Relaxed structures from a DFT study of the etch step (*NH)2(*O)SiF + HF(g) + NH3(g) → (*NH)(*O)SiF2 + *NH2 + NH3(g) (HF breaking the Si-N back bond, with NH3 as the proton's relay) on amorphous Si2N2O with 1.7 NH2, 3.4 OH and 3.4 NH per nm²

They can include metastable forms, forms that only their symmetry keeps from distorting, and reference structures, such as a clean host or a free molecule. Many lattices were held, and may come from another functional. Learned potentials proposed many of the starting structures, and made any amorphous part.

A slab (1 F, 23 H, 38 N, 17 O and 35 Si atoms), relaxed in r2SCAN+rVV10 with the first 43 atoms held:
114
Lattice="10.922 0 0 0.0679 10.7905 0 0 0 27.5" pbc="T T F"
H 0.708 9.594 6
H 10.115 7.177 6.79
N 0.896 10.101 6.853
H 7.609 5.787 6.981
H 4.85 7.588 7.139
H 3.106 3.447 7.18
H 0.412 4.178 7.151
H 6.426 8.573 7.28
H 3.903 5.499 7.486
H 7.761 3.693 7.649
O 9.733 1.228 7.785
H 4.053 0.94 7.923
N 7.094 8.241 7.956
Si 10.594 10.637 7.956
N 2.712 3.195 8.079
Si 4.576 6.609 8.206
Si 7.427 6.565 8.23
Si 10.137 7.73 8.165
N 9.49 9.339 8.226
N 7.232 0.273 8.261
Si 1.631 9.395 8.302
H 3.095 9.39 8.338
N 7.762 3.069 8.437
Si 1.142 3.917 8.402
H 6.286 0.528 8.525
Si 8.35 1.501 8.583
N 0.922 7.84 8.628
Si 3.59 1.934 8.909
Si 7.85 9.495 8.861
N 6.018 6.035 9.082
N 8.939 6.819 9.06
N 0.775 10.541 9.269
N 3.588 7.161 9.469
O 0.424 2.97 9.571
N 1.164 5.246 9.554
Si 1.85 6.815 9.665
O 4.874 2.335 9.835
O 2.588 1.441 10.069
Si 8.107 3.356 10.133
N 8.503 1.684 10.305
N 9.365 4.446 10.44
Si 9.002 6.091 10.548
Si 0.161 4.258 10.594
Si 1.458 0.44 10.606
N 7.648 9.659 10.614
Si 6.162 5.466 10.729
N 6.687 3.829 10.956
Si 3.835 7.179 11.187
Si 7.761 0.54 11.256
Si 5.561 2.57 11.293
O 10.34 6.603 11.289
N 2.104 7.255 11.348
O 2.453 10.035 11.266
N 7.523 6.31 11.386
O 4.798 5.895 11.5
N 0.433 1.041 11.883
N 6.263 1.113 11.972
O 4.39 8.378 12.139
Si 1.806 8.782 12.062
N 0.135 9.107 12.064
O 4.58 3.381 12.284
N 0.422 4.018 12.323
Si 7.958 9.214 12.327
Si 10.423 7.641 12.546
N 8.799 10.731 12.532
Si 10.465 10.613 12.673
Si 0.837 2.413 12.868
Si 7.999 6.417 13.028
N 8.826 7.915 12.97
N 2.451 2.232 13.334
N 6.638 9.338 13.432
Si 5.928 0.188 13.465
Si 3.692 3.363 13.611
Si 10.74 5.072 13.698
N 8.982 5.154 13.749
N 0.362 6.74 13.7
N 2.307 8.683 13.714
Si 3.986 8.979 13.659
N 4.314 10.682 13.76
O 3.199 4.811 14.145
O 10.903 2.143 14.265
N 6.87 6.451 14.286
O 10.728 10.462 14.299
Si 3.253 1.131 14.423
O 6.635 1.018 14.696
Si 6.446 8.099 14.714
N 4.392 2.403 14.85
Si 1.367 7.685 14.766
O 6.74 3.749 14.9
N 4.772 8.204 14.945
Si 7.71 5.052 14.976
N 0.6 4.565 15.15
Si 0.337 0.866 15.227
Si 6.015 2.362 15.386
Si 2.22 5.036 15.442
H 4.245 7.46 15.396
N 2.018 0.671 15.517
H 0.34 3.654 15.501
H 10.767 9.092 15.514
N 2.341 6.691 15.779
O 0.485 8.473 15.895
O 7.342 8.515 16.02
H 2.292 10.764 16.225
H 7.726 7.766 16.491
H 9.547 0.861 16.642
N 8.279 5.257 16.566
O 10.506 0.95 16.656
F 2.735 4.212 16.698
H 9.241 5.55 16.681
H 2.163 6.922 16.752
N 6.305 2.196 17.061
H 8.041 4.549 17.248
H 6.291 1.252 17.424
H 5.805 2.805 17.695

A slab (2 F, 27 H, 39 N, 17 O and 35 Si atoms), relaxed in r2SCAN+rVV10 with the first 43 atoms held:
120
Lattice="10.922 0 0 0.0679 10.7905 0 0 0 27.5" pbc="T T F"
H 0.708 9.594 6
H 10.115 7.177 6.79
N 0.896 10.101 6.853
H 7.609 5.787 6.981
H 4.85 7.588 7.139
H 3.106 3.447 7.18
H 0.412 4.178 7.151
H 6.426 8.573 7.28
H 3.903 5.499 7.486
H 7.761 3.693 7.649
O 9.733 1.228 7.785
H 4.053 0.94 7.923
N 7.094 8.241 7.956
Si 10.594 10.637 7.956
N 2.712 3.195 8.079
Si 4.576 6.609 8.206
Si 7.427 6.565 8.23
Si 10.137 7.73 8.165
N 9.49 9.339 8.226
N 7.232 0.273 8.261
Si 1.631 9.395 8.302
H 3.095 9.39 8.338
N 7.762 3.069 8.437
Si 1.142 3.917 8.402
H 6.286 0.528 8.525
Si 8.35 1.501 8.583
N 0.922 7.84 8.628
Si 3.59 1.934 8.909
Si 7.85 9.495 8.861
N 6.018 6.035 9.082
N 8.939 6.819 9.06
N 0.775 10.541 9.269
N 3.588 7.161 9.469
O 0.424 2.97 9.571
N 1.164 5.246 9.554
Si 1.85 6.815 9.665
O 4.874 2.335 9.835
O 2.588 1.441 10.069
Si 8.107 3.356 10.133
N 8.503 1.684 10.305
N 9.365 4.446 10.44
Si 9.002 6.091 10.548
Si 0.161 4.258 10.594
Si 1.456 0.442 10.607
N 7.652 9.661 10.612
Si 6.164 5.467 10.73
N 6.687 3.829 10.955
Si 3.832 7.176 11.187
Si 7.764 0.541 11.261
Si 5.56 2.573 11.292
O 10.336 6.611 11.289
N 2.1 7.257 11.346
O 2.448 10.035 11.267
N 7.526 6.309 11.391
O 4.798 5.895 11.499
N 0.431 1.042 11.887
N 6.267 1.119 11.983
O 4.388 8.372 12.14
Si 1.804 8.783 12.065
N 0.133 9.109 12.087
O 4.569 3.386 12.268
N 0.419 4.023 12.323
Si 7.961 9.206 12.317
N 8.795 10.727 12.54
Si 10.426 7.636 12.557
Si 10.462 10.618 12.682
Si 0.836 2.422 12.864
Si 8.01 6.409 13.034
N 8.827 7.912 12.978
N 2.449 2.231 13.327
N 6.628 9.321 13.405
Si 5.917 0.168 13.452
Si 3.691 3.363 13.601
Si 10.742 5.069 13.719
N 0.373 6.731 13.7
N 2.305 8.684 13.713
Si 3.979 8.972 13.657
N 4.305 10.673 13.743
N 8.982 5.155 13.774
O 3.208 4.807 14.14
O 10.899 2.163 14.259
N 6.856 6.439 14.275
O 10.708 10.496 14.319
Si 3.253 1.126 14.407
O 6.62 0.936 14.735
Si 6.434 8.08 14.684
N 4.411 2.387 14.818
O 6.816 3.657 14.777
Si 1.381 7.673 14.77
N 4.772 8.207 14.95
Si 7.669 5.033 14.968
Si 0.346 0.904 15.232
N 0.622 4.566 15.157
Si 6.033 2.34 15.347
H 4.235 7.476 15.416
H 10.829 9.171 15.375
N 2.023 0.67 15.508
Si 2.24 5.049 15.451
H 0.342 3.688 15.566
N 2.353 6.698 15.775
O 0.455 8.508 15.835
O 7.388 8.429 15.981
H 7.445 9.37 16.177
H 2.292 10.751 16.207
N 8.077 5.185 16.602
O 10.526 1.027 16.667
H 9.572 1.149 16.651
F 2.766 4.202 16.684
H 2.316 6.93 16.78
N 6.331 2.263 17.034
H 8.083 6.108 17.012
H 7.801 4.461 17.25
H 10.523 7.488 17.312
H 6.191 1.357 17.461
H 5.849 2.95 17.601
H 10.32 5.888 17.599
N 10.596 6.766 18.032
H 1.067 6.853 18.404
F 2.083 6.99 18.527
H 9.946 6.973 18.781

A slab (2 F, 27 H, 39 N, 17 O and 35 Si atoms), relaxed in r2SCAN+rVV10 with the first 43 atoms held:
120
Lattice="10.922 0 0 0.0679 10.7905 0 0 0 27.5" pbc="T T F"
H 0.708 9.594 6
H 10.115 7.177 6.79
N 0.896 10.101 6.853
H 7.609 5.787 6.981
H 4.85 7.588 7.139
H 3.106 3.447 7.18
H 0.412 4.178 7.151
H 6.426 8.573 7.28
H 3.903 5.499 7.486
H 7.761 3.693 7.649
O 9.733 1.228 7.785
H 4.053 0.94 7.923
N 7.094 8.241 7.956
Si 10.594 10.637 7.956
N 2.712 3.195 8.079
Si 4.576 6.609 8.206
Si 7.427 6.565 8.23
Si 10.137 7.73 8.165
N 9.49 9.339 8.226
N 7.232 0.273 8.261
Si 1.631 9.395 8.302
H 3.095 9.39 8.338
N 7.762 3.069 8.437
Si 1.142 3.917 8.402
H 6.286 0.528 8.525
Si 8.35 1.501 8.583
N 0.922 7.84 8.628
Si 3.59 1.934 8.909
Si 7.85 9.495 8.861
N 6.018 6.035 9.082
N 8.939 6.819 9.06
N 0.775 10.541 9.269
N 3.588 7.161 9.469
O 0.424 2.97 9.571
N 1.164 5.246 9.554
Si 1.85 6.815 9.665
O 4.874 2.335 9.835
O 2.588 1.441 10.069
Si 8.107 3.356 10.133
N 8.503 1.684 10.305
N 9.365 4.446 10.44
Si 9.002 6.091 10.548
Si 0.161 4.258 10.594
Si 1.455 0.444 10.604
N 7.654 9.666 10.616
Si 6.167 5.469 10.734
N 6.684 3.831 10.96
Si 3.836 7.177 11.181
Si 7.76 0.551 11.27
Si 5.532 2.596 11.309
O 10.337 6.61 11.288
N 2.104 7.258 11.343
O 2.452 10.038 11.259
N 7.535 6.308 11.399
O 4.806 5.905 11.502
N 0.417 1.033 11.872
N 6.266 1.138 12.001
O 4.406 8.381 12.114
Si 1.808 8.785 12.051
N 0.137 9.103 12.089
O 4.524 3.427 12.258
N 0.419 4.016 12.313
Si 7.971 9.207 12.319
N 8.797 10.729 12.547
Si 10.442 7.625 12.56
Si 10.466 10.613 12.684
Si 0.821 2.413 12.85
Si 8.038 6.409 13.035
N 8.843 7.915 12.989
N 2.435 2.218 13.277
N 6.64 9.324 13.412
Si 5.923 0.176 13.463
Si 3.617 3.422 13.598
Si 3.998 8.97 13.632
Si 10.802 5.035 13.729
N 0.394 6.71 13.691
N 2.327 8.675 13.693
N 4.312 10.663 13.73
N 9.016 5.163 13.81
O 10.858 2.14 14.223
O 3.05 4.797 14.193
Si 3.255 1.136 14.348
N 6.857 6.428 14.254
O 10.728 10.473 14.326
N 4.412 2.381 14.73
O 6.836 3.626 14.697
Si 1.45 7.616 14.724
Si 6.433 8.068 14.662
O 6.614 0.927 14.771
Si 7.65 5.012 14.92
N 4.772 8.186 14.927
Si 0.353 0.917 15.21
N 0.652 4.492 15.159
Si 5.998 2.355 15.305
H 4.231 7.416 15.33
H 10.933 9.171 15.335
N 2.032 0.699 15.479
H 0.116 3.906 15.783
Si 2.236 4.973 15.757
N 2.418 6.697 15.782
O 0.514 8.47 15.805
O 7.37 8.39 15.988
H 2.246 0.006 16.188
H 7.406 9.329 16.2
F 3.426 4.168 16.517
H 9.574 1.069 16.617
N 7.936 5.202 16.618
O 10.534 1.015 16.656
H 2.352 7.068 16.723
H 10.577 7.334 16.787
N 6.211 2.402 17.017
H 7.412 5.992 16.987
H 7.68 4.366 17.144
H 9.489 6.018 17.072
F 1.496 4.984 17.394
N 10.329 6.542 17.424
H 6.225 1.5 17.476
H 5.502 2.966 17.476
H 0.234 5.885 17.456
H 10.136 6.907 18.351

A slab (2 F, 27 H, 39 N, 17 O and 35 Si atoms), relaxed in r2SCAN+rVV10 with the first 43 atoms held:
120
Lattice="10.922 0 0 0.0679 10.7905 0 0 0 27.5" pbc="T T F"
H 0.708 9.594 6
H 10.115 7.177 6.79
N 0.896 10.101 6.853
H 7.609 5.787 6.981
H 4.85 7.588 7.139
H 3.106 3.447 7.18
H 0.412 4.178 7.151
H 6.426 8.573 7.28
H 3.903 5.499 7.486
H 7.761 3.693 7.649
O 9.733 1.228 7.785
H 4.053 0.94 7.923
N 7.094 8.241 7.956
Si 10.594 10.637 7.956
N 2.712 3.195 8.079
Si 4.576 6.609 8.206
Si 7.427 6.565 8.23
Si 10.137 7.73 8.165
N 9.49 9.339 8.226
N 7.232 0.273 8.261
Si 1.631 9.395 8.302
H 3.095 9.39 8.338
N 7.762 3.069 8.437
Si 1.142 3.917 8.402
H 6.286 0.528 8.525
Si 8.35 1.501 8.583
N 0.922 7.84 8.628
Si 3.59 1.934 8.909
Si 7.85 9.495 8.861
N 6.018 6.035 9.082
N 8.939 6.819 9.06
N 0.775 10.541 9.269
N 3.588 7.161 9.469
O 0.424 2.97 9.571
N 1.164 5.246 9.554
Si 1.85 6.815 9.665
O 4.874 2.335 9.835
O 2.588 1.441 10.069
Si 8.107 3.356 10.133
N 8.503 1.684 10.305
N 9.365 4.446 10.44
Si 9.002 6.091 10.548
Si 0.161 4.258 10.594
Si 1.451 0.448 10.609
N 7.644 9.665 10.611
Si 6.166 5.468 10.734
N 6.688 3.829 10.957
Si 3.827 7.177 11.189
Si 7.753 0.548 11.262
Si 5.557 2.575 11.29
O 10.333 6.621 11.286
N 2.096 7.267 11.346
O 2.442 10.049 11.287
N 7.534 6.302 11.397
O 4.804 5.906 11.502
N 0.404 1.055 11.869
N 6.258 1.123 11.997
Si 1.798 8.789 12.075
N 0.127 9.122 12.088
O 4.544 3.39 12.228
O 4.372 8.373 12.15
N 0.427 4.03 12.321
Si 7.956 9.213 12.313
Si 10.419 7.649 12.55
N 8.784 10.733 12.539
Si 10.452 10.632 12.673
Si 0.831 2.426 12.849
Si 8.031 6.41 13.038
N 8.822 7.924 12.976
N 2.446 2.188 13.275
N 6.632 9.334 13.41
Si 5.913 0.173 13.472
Si 3.653 3.363 13.551
Si 10.804 5.076 13.743
N 0.352 6.755 13.699
N 2.286 8.688 13.733
Si 3.962 8.954 13.674
N 9.007 5.178 13.829
N 4.31 10.646 13.789
O 3.138 4.789 14.049
N 6.843 6.442 14.244
O 10.913 2.206 14.264
O 10.698 10.537 14.31
Si 3.243 1.123 14.39
O 6.824 3.634 14.683
Si 6.435 8.08 14.658
O 6.598 0.947 14.769
N 4.386 2.396 14.773
Si 1.338 7.677 14.779
Si 7.621 5.028 14.936
N 4.76 8.137 14.939
Si 0.345 0.936 15.228
N 0.724 4.656 15.184
H 4.386 7.223 15.185
Si 5.993 2.375 15.316
H 10.769 9.206 15.361
N 2.016 0.687 15.503
H 0.548 3.714 15.501
Si 2.58 5.057 15.608
O 0.38 8.532 15.821
N 2.215 6.718 15.862
O 7.366 8.422 15.974
H 7.471 9.363 16.145
F 4.177 5.275 16.186
H 2.286 10.788 16.219
H 0.086 5.494 16.365
H 2.893 7.223 16.419
H 9.56 1.141 16.627
N 7.857 5.206 16.635
O 10.517 1.04 16.663
F 2.396 3.914 16.757
H 10.624 7.095 16.886
N 6.213 2.426 17.022
H 7.395 6.037 16.995
H 7.535 4.391 17.154
H 9.521 5.813 17.168
N 10.519 6.108 17.163
H 6.177 1.533 17.498
H 5.548 3.047 17.476
H 0.054 5.947 18.054

A slab (2 F, 27 H, 39 N, 17 O and 35 Si atoms), relaxed in r2SCAN+rVV10 with the first 43 atoms held:
120
Lattice="10.922 0 0 0.0679 10.7905 0 0 0 27.5" pbc="T T F"
H 0.708 9.594 6
H 10.115 7.177 6.79
N 0.896 10.101 6.853
H 7.609 5.787 6.981
H 4.85 7.588 7.139
H 3.106 3.447 7.18
H 0.412 4.178 7.151
H 6.426 8.573 7.28
H 3.903 5.499 7.486
H 7.761 3.693 7.649
O 9.733 1.228 7.785
H 4.053 0.94 7.923
N 7.094 8.241 7.956
Si 10.594 10.637 7.956
N 2.712 3.195 8.079
Si 4.576 6.609 8.206
Si 7.427 6.565 8.23
Si 10.137 7.73 8.165
N 9.49 9.339 8.226
N 7.232 0.273 8.261
Si 1.631 9.395 8.302
H 3.095 9.39 8.338
N 7.762 3.069 8.437
Si 1.142 3.917 8.402
H 6.286 0.528 8.525
Si 8.35 1.501 8.583
N 0.922 7.84 8.628
Si 3.59 1.934 8.909
Si 7.85 9.495 8.861
N 6.018 6.035 9.082
N 8.939 6.819 9.06
N 0.775 10.541 9.269
N 3.588 7.161 9.469
O 0.424 2.97 9.571
N 1.164 5.246 9.554
Si 1.85 6.815 9.665
O 4.874 2.335 9.835
O 2.588 1.441 10.069
Si 8.107 3.356 10.133
N 8.503 1.684 10.305
N 9.365 4.446 10.44
Si 9.002 6.091 10.548
Si 0.161 4.258 10.594
Si 1.465 0.43 10.612
N 7.653 9.667 10.611
Si 6.159 5.464 10.72
N 6.689 3.831 10.951
Si 3.834 7.167 11.19
Si 7.773 0.543 11.262
Si 5.57 2.57 11.284
O 10.332 6.611 11.296
O 2.446 10.013 11.275
N 7.509 6.328 11.36
N 2.102 7.24 11.35
O 4.792 5.879 11.491
N 0.453 1.026 11.904
N 6.277 1.123 11.979
Si 1.803 8.757 12.079
N 0.138 9.091 12.115
O 4.401 8.351 12.156
O 4.575 3.37 12.257
N 0.397 4.012 12.336
Si 7.96 9.215 12.313
N 8.807 10.728 12.538
Si 10.412 7.621 12.579
Si 10.473 10.606 12.701
Si 0.841 2.421 12.871
Si 7.96 6.43 13.004
N 8.809 7.916 12.969
N 2.454 2.281 13.346
Si 5.91 0.183 13.445
N 6.624 9.34 13.398
Si 3.721 3.379 13.602
Si 10.665 5.041 13.713
N 8.908 5.162 13.699
N 0.337 6.695 13.724
N 2.325 8.617 13.726
Si 3.985 8.984 13.658
N 4.288 10.696 13.705
O 3.385 4.871 14.138
O 10.917 2.14 14.263
N 6.821 6.474 14.257
O 10.704 10.47 14.34
Si 3.254 1.147 14.401
O 6.608 0.95 14.734
Si 6.449 8.115 14.69
N 4.415 2.4 14.831
O 6.816 3.68 14.82
Si 1.404 7.585 14.772
Si 7.653 5.073 14.952
N 4.797 8.305 14.988
Si 0.354 0.881 15.237
N 0.344 4.523 15.222
Si 6.039 2.353 15.363
H 10.835 9.07 15.411
N 2.034 0.639 15.488
H 0.1 3.623 15.596
H 4.273 7.718 15.624
Si 3.239 5.263 15.703
H 0.235 5.229 15.939
N 2.358 6.681 15.873
O 0.502 8.436 15.854
O 7.426 8.446 15.973
H 2.302 10.644 16.101
H 7.514 9.385 16.166
F 4.722 5.474 16.272
N 8.148 5.292 16.557
O 10.545 1.012 16.678
H 9.588 1.12 16.665
F 2.724 4.117 16.666
H 1.889 6.707 16.796
H 8.159 6.239 16.912
N 6.325 2.272 17.05
H 7.867 4.621 17.257
H 6.064 1.406 17.505
H 5.935 3.038 17.587
H 10.933 7.404 17.696
H 10.635 5.863 18.171
N 0.413 6.598 18.171
H 0.576 6.855 19.138

A slab (2 F, 27 H, 39 N, 17 O and 35 Si atoms), relaxed in r2SCAN+rVV10 with the first 43 atoms held:
120
Lattice="10.922 0 0 0.0679 10.7905 0 0 0 27.5" pbc="T T F"
H 0.708 9.594 6
H 10.115 7.177 6.79
N 0.896 10.101 6.853
H 7.609 5.787 6.981
H 4.85 7.588 7.139
H 3.106 3.447 7.18
H 0.412 4.178 7.151
H 6.426 8.573 7.28
H 3.903 5.499 7.486
H 7.761 3.693 7.649
O 9.733 1.228 7.785
H 4.053 0.94 7.923
N 7.094 8.241 7.956
Si 10.594 10.637 7.956
N 2.712 3.195 8.079
Si 4.576 6.609 8.206
Si 7.427 6.565 8.23
Si 10.137 7.73 8.165
N 9.49 9.339 8.226
N 7.232 0.273 8.261
Si 1.631 9.395 8.302
H 3.095 9.39 8.338
N 7.762 3.069 8.437
Si 1.142 3.917 8.402
H 6.286 0.528 8.525
Si 8.35 1.501 8.583
N 0.922 7.84 8.628
Si 3.59 1.934 8.909
Si 7.85 9.495 8.861
N 6.018 6.035 9.082
N 8.939 6.819 9.06
N 0.775 10.541 9.269
N 3.588 7.161 9.469
O 0.424 2.97 9.571
N 1.164 5.246 9.554
Si 1.85 6.815 9.665
O 4.874 2.335 9.835
O 2.588 1.441 10.069
Si 8.107 3.356 10.133
N 8.503 1.684 10.305
N 9.365 4.446 10.44
Si 9.002 6.091 10.548
Si 0.161 4.258 10.594
Si 1.457 0.442 10.607
N 7.649 9.659 10.617
Si 6.161 5.465 10.727
N 6.686 3.829 10.955
Si 3.835 7.183 11.186
Si 7.76 0.541 11.258
Si 5.559 2.571 11.295
O 10.336 6.607 11.291
N 2.103 7.255 11.347
O 2.448 10.033 11.268
N 7.523 6.311 11.377
O 4.798 5.9 11.5
N 0.438 1.044 11.888
N 6.262 1.113 11.973
O 4.39 8.386 12.134
Si 1.798 8.78 12.06
N 0.128 9.109 12.073
O 4.582 3.389 12.287
N 0.423 4.021 12.323
Si 7.954 9.215 12.334
N 8.798 10.732 12.538
Si 10.414 7.643 12.551
Si 10.465 10.619 12.681
Si 0.845 2.419 12.871
Si 7.989 6.408 13.018
N 8.816 7.911 12.976
N 2.457 2.245 13.343
N 6.638 9.339 13.446
Si 5.928 0.197 13.474
Si 3.706 3.37 13.624
Si 3.979 8.994 13.648
Si 10.736 5.074 13.696
N 8.979 5.156 13.749
N 0.359 6.741 13.7
N 2.305 8.679 13.711
N 4.312 10.689 13.765
O 3.206 4.82 14.161
N 6.836 6.435 14.248
O 10.904 2.151 14.263
O 10.733 10.473 14.308
Si 3.262 1.146 14.435
O 6.63 1.025 14.699
Si 6.422 8.072 14.698
Si 1.364 7.687 14.762
N 4.409 2.409 14.856
O 6.765 3.763 14.95
N 4.75 8.204 14.938
Si 7.718 5.078 14.993
Si 0.34 0.882 15.235
N 0.591 4.567 15.153
H 4.215 7.428 15.32
Si 6.036 2.37 15.425
Si 2.212 5.029 15.448
N 2.021 0.688 15.525
H 0.333 3.654 15.499
H 10.789 9.117 15.508
N 2.324 6.69 15.806
O 0.484 8.475 15.891
O 7.231 8.371 16.099
H 2.235 0.033 16.27
H 7.856 7.661 16.33
N 8.343 5.456 16.524
H 9.35 5.447 16.628
H 9.551 0.974 16.667
O 10.515 0.979 16.665
F 2.718 4.214 16.71
H 1.993 6.882 16.75
N 6.341 2.193 17.075
H 7.862 5.11 17.353
H 6.124 1.318 17.528
H 4.319 6.924 17.452
H 5.787 7.654 17.518
H 6.206 2.985 17.694
N 5.168 7.003 18.007
H 5.784 5.733 18.218
F 6.262 4.822 18.376
H 4.914 7.417 18.898

A slab (2 F, 27 H, 39 N, 17 O and 35 Si atoms), relaxed in r2SCAN+rVV10 with the first 43 atoms held:
120
Lattice="10.922 0 0 0.0679 10.7905 0 0 0 27.5" pbc="T T F"
H 0.708 9.594 6
H 10.115 7.177 6.79
N 0.896 10.101 6.853
H 7.609 5.787 6.981
H 4.85 7.588 7.139
H 3.106 3.447 7.18
H 0.412 4.178 7.151
H 6.426 8.573 7.28
H 3.903 5.499 7.486
H 7.761 3.693 7.649
O 9.733 1.228 7.785
H 4.053 0.94 7.923
N 7.094 8.241 7.956
Si 10.594 10.637 7.956
N 2.712 3.195 8.079
Si 4.576 6.609 8.206
Si 7.427 6.565 8.23
Si 10.137 7.73 8.165
N 9.49 9.339 8.226
N 7.232 0.273 8.261
Si 1.631 9.395 8.302
H 3.095 9.39 8.338
N 7.762 3.069 8.437
Si 1.142 3.917 8.402
H 6.286 0.528 8.525
Si 8.35 1.501 8.583
N 0.922 7.84 8.628
Si 3.59 1.934 8.909
Si 7.85 9.495 8.861
N 6.018 6.035 9.082
N 8.939 6.819 9.06
N 0.775 10.541 9.269
N 3.588 7.161 9.469
O 0.424 2.97 9.571
N 1.164 5.246 9.554
Si 1.85 6.815 9.665
O 4.874 2.335 9.835
O 2.588 1.441 10.069
Si 8.107 3.356 10.133
N 8.503 1.684 10.305
N 9.365 4.446 10.44
Si 9.002 6.091 10.548
Si 0.161 4.258 10.594
Si 1.461 0.438 10.606
N 7.646 9.658 10.613
Si 6.164 5.466 10.73
N 6.687 3.828 10.955
Si 3.836 7.179 11.188
Si 7.759 0.539 11.254
Si 5.561 2.57 11.293
O 10.34 6.605 11.286
N 2.105 7.255 11.349
O 2.455 10.034 11.269
N 7.524 6.308 11.392
O 4.798 5.895 11.499
N 0.439 1.042 11.885
N 6.261 1.112 11.972
O 4.391 8.377 12.142
Si 1.81 8.78 12.066
N 0.138 9.107 12.063
O 4.583 3.38 12.287
N 0.423 4.02 12.316
Si 7.954 9.212 12.327
Si 10.423 7.642 12.544
N 8.798 10.73 12.529
Si 10.464 10.612 12.664
Si 0.84 2.42 12.866
Si 8.002 6.413 13.036
N 8.826 7.915 12.968
N 2.452 2.247 13.344
N 6.637 9.338 13.435
Si 5.928 0.188 13.466
Si 3.7 3.375 13.618
Si 10.746 5.073 13.693
N 0.363 6.742 13.697
N 2.311 8.677 13.719
Si 3.99 8.977 13.664
N 8.99 5.153 13.754
N 4.311 10.684 13.764
O 3.225 4.83 14.153
O 10.898 2.139 14.258
N 6.885 6.454 14.304
O 10.716 10.458 14.295
Si 3.256 1.139 14.423
O 6.636 1.021 14.695
Si 6.451 8.1 14.725
Si 1.364 7.683 14.773
N 4.397 2.408 14.855
O 6.752 3.756 14.914
Si 7.734 5.056 15.002
N 4.777 8.209 14.953
N 0.631 4.542 15.112
Si 0.336 0.861 15.206
Si 6.025 2.369 15.386
Si 2.225 5.047 15.437
H 4.244 7.491 15.44
N 2.013 0.673 15.52
H 0.322 3.674 15.52
H 10.746 9.082 15.488
N 2.32 6.695 15.812
O 0.482 8.494 15.885
O 7.341 8.53 16.031
H 2.273 10.695 16.158
H 7.775 7.795 16.481
H 9.521 0.817 16.584
O 10.474 0.96 16.634
N 8.299 5.234 16.585
F 2.754 4.201 16.683
H 9.241 5.553 16.802
H 1.981 6.853 16.762
N 6.316 2.187 17.062
H 7.993 4.565 17.277
H 6.243 1.247 17.428
H 5.868 2.833 17.697
H 0.119 2.456 17.977
F 10.951 5.593 17.981
H 1.598 3.119 18.181
H 0.228 4.622 18.17
N 0.626 3.194 18.466
H 0.578 2.992 19.459

A slab (2 F, 27 H, 39 N, 17 O and 35 Si atoms), relaxed in r2SCAN+rVV10 with the first 43 atoms held:
120
Lattice="10.922 0 0 0.0679 10.7905 0 0 0 27.5" pbc="T T F"
H 0.708 9.594 6
H 10.115 7.177 6.79
N 0.896 10.101 6.853
H 7.609 5.787 6.981
H 4.85 7.588 7.139
H 3.106 3.447 7.18
H 0.412 4.178 7.151
H 6.426 8.573 7.28
H 3.903 5.499 7.486
H 7.761 3.693 7.649
O 9.733 1.228 7.785
H 4.053 0.94 7.923
N 7.094 8.241 7.956
Si 10.594 10.637 7.956
N 2.712 3.195 8.079
Si 4.576 6.609 8.206
Si 7.427 6.565 8.23
Si 10.137 7.73 8.165
N 9.49 9.339 8.226
N 7.232 0.273 8.261
Si 1.631 9.395 8.302
H 3.095 9.39 8.338
N 7.762 3.069 8.437
Si 1.142 3.917 8.402
H 6.286 0.528 8.525
Si 8.35 1.501 8.583
N 0.922 7.84 8.628
Si 3.59 1.934 8.909
Si 7.85 9.495 8.861
N 6.018 6.035 9.082
N 8.939 6.819 9.06
N 0.775 10.541 9.269
N 3.588 7.161 9.469
O 0.424 2.97 9.571
N 1.164 5.246 9.554
Si 1.85 6.815 9.665
O 4.874 2.335 9.835
O 2.588 1.441 10.069
Si 8.107 3.356 10.133
N 8.503 1.684 10.305
N 9.365 4.446 10.44
Si 9.002 6.091 10.548
Si 0.161 4.258 10.594
Si 1.458 0.443 10.606
N 7.645 9.66 10.615
Si 6.162 5.466 10.729
N 6.686 3.828 10.957
Si 3.836 7.181 11.188
Si 7.759 0.541 11.256
Si 5.559 2.572 11.293
O 10.337 6.599 11.292
N 2.105 7.254 11.348
O 2.452 10.038 11.27
N 7.526 6.305 11.388
O 4.799 5.897 11.5
N 0.429 1.047 11.877
N 6.262 1.117 11.975
N 0.129 9.103 12.039
O 4.392 8.378 12.144
Si 1.802 8.781 12.058
O 4.573 3.379 12.282
N 0.41 4.021 12.326
Si 7.954 9.217 12.33
Si 10.42 7.643 12.543
N 8.797 10.733 12.534
Si 10.466 10.61 12.651
Si 0.816 2.418 12.881
Si 7.994 6.415 13.031
N 8.821 7.915 12.971
N 2.436 2.236 13.334
N 6.636 9.35 13.436
Si 5.922 0.196 13.467
Si 3.673 3.372 13.601
Si 10.743 5.069 13.711
N 0.361 6.743 13.695
N 2.303 8.683 13.712
Si 3.981 8.987 13.66
N 8.979 5.166 13.796
N 4.306 10.693 13.765
O 3.189 4.824 14.129
O 10.871 2.121 14.262
N 6.831 6.452 14.255
O 10.748 10.43 14.269
Si 3.239 1.142 14.423
O 6.625 1.035 14.703
Si 6.439 8.103 14.71
N 4.378 2.419 14.847
Si 1.371 7.677 14.767
O 6.748 3.766 14.964
Si 7.691 5.099 15.005
N 4.769 8.23 14.958
N 0.646 4.523 15.111
Si 0.326 0.845 15.201
Si 5.995 2.378 15.385
Si 2.233 5.035 15.447
H 4.239 7.489 15.414
N 2.004 0.679 15.525
H 10.769 9.072 15.5
N 2.355 6.695 15.785
H 0.17 4.023 15.852
O 0.494 8.472 15.897
O 7.353 8.467 16.019
H 2.27 10.724 16.186
H 9.517 0.433 16.45
H 7.79 7.689 16.402
O 10.398 0.802 16.596
N 8.206 5.455 16.588
F 2.782 4.232 16.701
H 9.198 5.422 16.815
H 2.142 6.913 16.755
N 6.225 2.177 17.087
H 7.7 5.019 17.348
H 6.1 1.215 17.388
H 5.615 2.755 17.657
F 10.579 4.429 17.855
H 8.208 2.511 18.043
H 9.932 3.69 18.181
H 9.661 1.781 18.285
N 9.093 2.58 18.556
H 8.892 2.517 19.547
